Relaxed point defects in Bi2MoO6 (Pca21)

Each is one defect in a periodic cell, named by the atoms that it adds and removes. Nearby atoms may have rearranged, and its site needn't be the most stable one. Unless it was free, the lattice is the bulk crystal's, which may come from another functional.

Sn in place of one Mo atom (Bi32Mo15O96Sn, charge +1, atomic moments summing to 0.9 μB), loosely relaxed in r2SCAN:
144
Lattice="0 0 -11.1015 11.0802 0 -5.5507 0 -16.318 0" pbc="T T T"
O 9.822 -12.641 -15.892
O 9.615 -8.191 -15.485
O 9.74 -16.245 -15.399
O 9.972 -4.456 -15.366
O 10.631 -10.52 -14.571
O 7.801 -5.763 -14.595
O 8.757 -2.356 -14.426
Mo 8.16 -4.041 -14.057
Mo 11.039 -12.231 -14.002
Bi 8.418 -9.469 -13.956
Bi 5.648 -6.905 -13.922
Bi 8.144 -15.023 -13.849
Bi 10.956 -1.177 -13.82
O 9.56 -12.623 -13.12
O 6.725 -3.643 -13.135
O 4.06 -4.617 -12.809
O 6.621 -11.86 -12.707
O 6.982 -8.21 -12.739
O 9.749 -8.222 -12.731
O 4.201 -8.119 -12.68
O 4.072 -16.305 -12.626
O 9.61 -16.226 -12.63
O 9.233 -4.513 -12.647
O 6.845 -0.016 -12.636
O 3.211 -10.481 -11.751
O 8.731 -10.523 -11.766
O 6.107 -5.803 -11.77
O 7.819 -13.959 -11.682
O 2.296 -13.935 -11.678
Sn 11.01 -4.098 -11.745
O 4.96 -2.409 -11.7
O 10.587 -2.19 -11.677
Mo 5.549 -4.108 -11.25
Mo 2.818 -12.216 -11.224
Mo 8.347 -12.248 -11.219
Bi 8.21 -6.968 -11.239
Bi 0.139 -15.023 -11.057
Bi 10.941 -9.479 -11.125
Bi 5.411 -9.408 -11.138
Bi 2.62 -6.926 -11.144
Bi 2.894 -1.245 -11.072
Bi 8.507 -1.235 -11.126
Bi 5.684 -15.059 -11.038
O 4.3 -12.607 -10.35
O 9.831 -12.637 -10.342
O 6.937 -3.636 -10.293
O 1.49 -3.715 -10.214
O 4.35 -4.587 -10.021
O 4.211 -16.297 -9.851
O 7.215 -11.88 -9.926
O 1.683 -11.846 -9.932
O 1.332 -8.232 -9.943
O 6.877 -8.15 -9.934
O 9.628 -8.192 -9.937
O 4.113 -8.107 -9.919
O 1.453 -16.299 -9.838
O 9.766 -16.285 -9.832
O 6.998 -0.007 -9.828
O 10.892 -4.333 -9.545
O 8.266 -5.644 -9.157
O 5.134 -10.49 -9.007
O 10.633 -10.519 -8.997
O 2.313 -5.849 -8.962
O 8.957 -2.522 -8.994
O 5.995 -13.957 -8.877
O 0.493 -13.944 -8.9
O 3.35 -2.43 -8.943
Mo 5.502 -12.225 -8.45
Mo 2.839 -4.145 -8.511
Mo 11.042 -12.233 -8.439
Bi 2.919 -9.457 -8.37
Bi 8.42 -9.434 -8.377
Bi 0.125 -6.994 -8.355
Bi 5.629 -6.942 -8.367
Bi 8.171 -15.057 -8.291
Bi 2.644 -15.014 -8.308
Mo 8.239 -4.043 -8.342
Bi 5.41 -1.247 -8.303
Bi 11.002 -1.204 -8.314
O 4.001 -12.576 -7.585
O 9.566 -12.63 -7.559
O 6.67 -3.649 -7.607
O 1.406 -3.632 -7.509
O 3.978 -4.575 -7.25
O 6.625 -11.855 -7.151
O 1.088 -11.83 -7.164
O 1.466 -8.25 -7.161
O 7.005 -8.17 -7.174
O 9.755 -8.168 -7.173
O 4.233 -8.132 -7.18
O 1.324 -16.278 -7.081
O 4.077 -16.287 -7.081
O 9.633 -16.309 -7.087
O 6.872 -0.026 -7.051
O 9.244 -4.405 -6.957
O 3.202 -10.478 -6.223
O 8.736 -10.521 -6.215
O 0.394 -5.996 -6.184
O 6.075 -5.788 -6.224
O 4.975 -2.384 -6.153
O 7.813 -13.958 -6.12
O 2.29 -13.929 -6.126
O 10.62 -2.389 -6.086
Mo 2.81 -12.211 -5.68
Mo 8.342 -12.244 -5.67
Mo 5.556 -4.086 -5.708
Bi 5.398 -9.42 -5.559
Bi 10.94 -9.448 -5.605
Bi 2.565 -6.913 -5.605
Bi 8.188 -6.922 -5.607
Bi 2.899 -1.207 -5.562
Bi 5.673 -15.055 -5.515
Bi 0.149 -15.011 -5.485
Bi 8.457 -1.215 -5.516
O 4.293 -12.59 -4.805
O 6.991 -3.618 -4.764
O 4.377 -4.536 -4.486
O 7.208 -11.868 -4.376
O 1.674 -11.837 -4.389
O 1.307 -8.209 -4.366
O 6.851 -8.176 -4.383
O 4.074 -8.144 -4.368
O 1.452 -16.308 -4.282
O 4.202 -16.306 -4.31
O 1.032 -3.727 -4.335
O 6.967 -0.021 -4.29
O 5.116 -10.486 -3.441
O 2.277 -5.787 -3.449
O 3.208 -2.466 -3.44
O 5.974 -13.955 -3.342
O 0.497 -13.945 -3.343
Mo 5.49 -12.226 -2.9
Bi 0.092 -6.929 -2.854
Bi 2.896 -9.408 -2.81
Mo 2.783 -4.129 -2.822
Bi 2.651 -15.027 -2.724
Bi 5.404 -1.236 -2.738
O 3.995 -12.58 -2.031
O 1.485 -3.69 -1.739
O 1.095 -11.836 -1.604
O 1.44 -8.158 -1.616
O 1.324 -16.298 -1.52
O 0.342 -5.781 -0.667
Mo 0.024 -4.081 -0.023

Sn in place of one Mo atom (Bi32Mo15O96Sn, charge +3, atomic moments summing to 0.9 μB), loosely relaxed in r2SCAN:
144
Lattice="0 0 -11.1015 11.0802 0 -5.5507 0 -16.318 0" pbc="T T T"
O 9.895 -12.641 -15.924
O 9.606 -8.268 -15.534
O 9.779 -16.284 -15.396
O 10.295 -4.473 -15.373
O 8.824 -2.388 -14.682
O 10.663 -10.528 -14.58
O 8.079 -5.579 -14.304
Mo 11.057 -12.254 -13.995
Bi 10.998 -1.219 -14.021
Bi 8.43 -9.481 -13.94
Bi 8.238 -15.106 -13.761
Mo 8.472 -3.914 -13.796
O 4.036 -12.629 -13.119
O 9.558 -12.62 -13.143
O 7.153 -3.387 -12.755
O 7.011 -8.156 -12.714
O 9.728 -8.203 -12.715
O 4.257 -8.134 -12.733
O 6.636 -11.861 -12.645
O 9.835 -3.938 -12.63
O 9.738 -0.109 -12.601
O 4.193 -0.003 -12.591
O 6.971 -0.109 -12.508
O 6.117 -5.641 -11.896
O 4.782 -2.699 -11.919
O 3.218 -10.506 -11.76
O 7.861 -13.985 -11.655
O 8.763 -10.54 -11.738
O 2.352 -13.99 -11.65
Bi 8.256 -6.99 -11.25
Mo 8.397 -12.278 -11.198
Mo 2.851 -12.237 -11.225
Bi 10.947 -9.505 -11.156
Bi 5.436 -9.417 -11.162
Bi 2.65 -6.923 -11.208
Mo 5.637 -4.077 -11.158
Bi 0.145 -15.02 -11.053
Bi 2.913 -1.255 -11.075
Bi 5.668 -15.065 -11.021
Bi 8.384 -1.203 -10.983
O 1.705 -3.643 -10.528
O 9.916 -12.685 -10.379
O 4.335 -12.606 -10.352
O 10.274 -3.366 -10.166
O 4.392 -4.756 -10.071
O 6.827 -3.384 -10.057
O 1.368 -8.282 -10.026
O 6.881 -8.133 -9.952
O 1.703 -11.897 -9.936
O 7.318 -11.925 -9.861
O 9.636 -8.198 -9.948
O 4.132 -8.139 -9.94
O 4.217 -16.293 -9.805
O 9.769 -16.263 -9.821
O 1.4 -0.064 -9.773
O 6.979 -0.046 -9.805
O 9.648 -4.438 -9.645
O 2.206 -5.835 -9.113
O 3.477 -2.485 -9.076
O 5.207 -10.517 -9.007
O 10.646 -10.548 -9.001
O 6.01 -13.981 -8.877
O 0.497 -13.989 -8.847
O 7.688 -5.625 -8.847
Mo 2.868 -4.172 -8.659
Mo 11.074 -12.274 -8.466
Bi 0.122 -7 -8.455
O 8.645 -2.277 -8.529
Mo 5.521 -12.248 -8.434
Bi 2.941 -9.505 -8.438
Bi 8.435 -9.468 -8.381
Bi 5.66 -6.952 -8.41
Bi 2.653 -15.05 -8.235
Bi 8.178 -15.006 -8.25
Bi 5.409 -1.255 -8.213
Bi 10.921 -1.258 -8.187
Mo 8.071 -3.972 -8.148
O 1.409 -3.595 -7.727
O 9.593 -12.677 -7.589
O 4.003 -12.608 -7.6
O 3.928 -4.676 -7.366
O 1.47 -8.322 -7.265
O 6.542 -3.501 -7.29
O 4.217 -8.21 -7.173
O 9.74 -8.152 -7.171
O 6.619 -11.901 -7.108
O 1.089 -11.85 -7.149
O 7.016 -8.185 -7.148
O 4.08 -16.255 -6.98
O 6.856 -16.283 -7.025
O 9.648 -16.193 -7.004
O 1.475 -0.221 -6.996
O 9.173 -4.424 -6.865
O 0.422 -6.118 -6.395
O 8.753 -10.542 -6.26
O 3.235 -10.528 -6.205
O 2.302 -13.971 -6.142
O 7.863 -13.971 -6.098
O 6.005 -5.784 -6.066
O 4.601 -2.348 -6.146
O 10.594 -2.311 -6.055
Sn 0.568 -4.223 -5.977
Bi 2.587 -7.034 -5.781
Mo 2.839 -12.251 -5.67
Mo 8.391 -12.248 -5.664
Bi 8.236 -6.994 -5.666
Bi 10.983 -9.514 -5.598
Bi 5.412 -9.443 -5.58
Mo 5.401 -4.139 -5.643
Bi 8.427 -1.195 -5.589
Bi 2.956 -1.116 -5.474
Bi 0.154 -15.066 -5.448
Bi 5.752 -14.97 -5.445
O 1.688 -2.773 -5.122
O 4.315 -12.65 -4.787
O 4.01 -4.582 -4.662
O 6.556 -3.586 -4.471
O 1.699 -11.881 -4.382
O 1.353 -8.226 -4.413
O 6.888 -8.171 -4.357
O 4.117 -8.138 -4.363
O 4.29 -16.273 -4.261
O 7.294 -11.873 -4.346
O 1.55 -0.023 -4.28
O 7.025 -16.312 -4.245
O 1.493 -5.135 -4.244
O 0.527 -14.01 -3.359
O 5.168 -10.526 -3.441
O 3.398 -2.292 -3.369
O 6.088 -13.957 -3.298
Mo 2.515 -3.907 -3.214
Mo 5.541 -12.239 -2.861
Bi 2.911 -9.424 -2.855
Bi 0.075 -6.965 -2.905
Bi 5.652 -6.932 -2.889
Bi 5.472 -1.277 -2.767
Bi 2.696 -15.024 -2.634
O 1.167 -3.403 -2.171
O 3.396 -4.945 -2.141
O 1.48 -8.139 -1.708
O 1.122 -11.909 -1.62
O 1.357 -0.011 -1.477
O 0.457 -5.687 -0.862
Mo 0.123 -4.036 -0.139
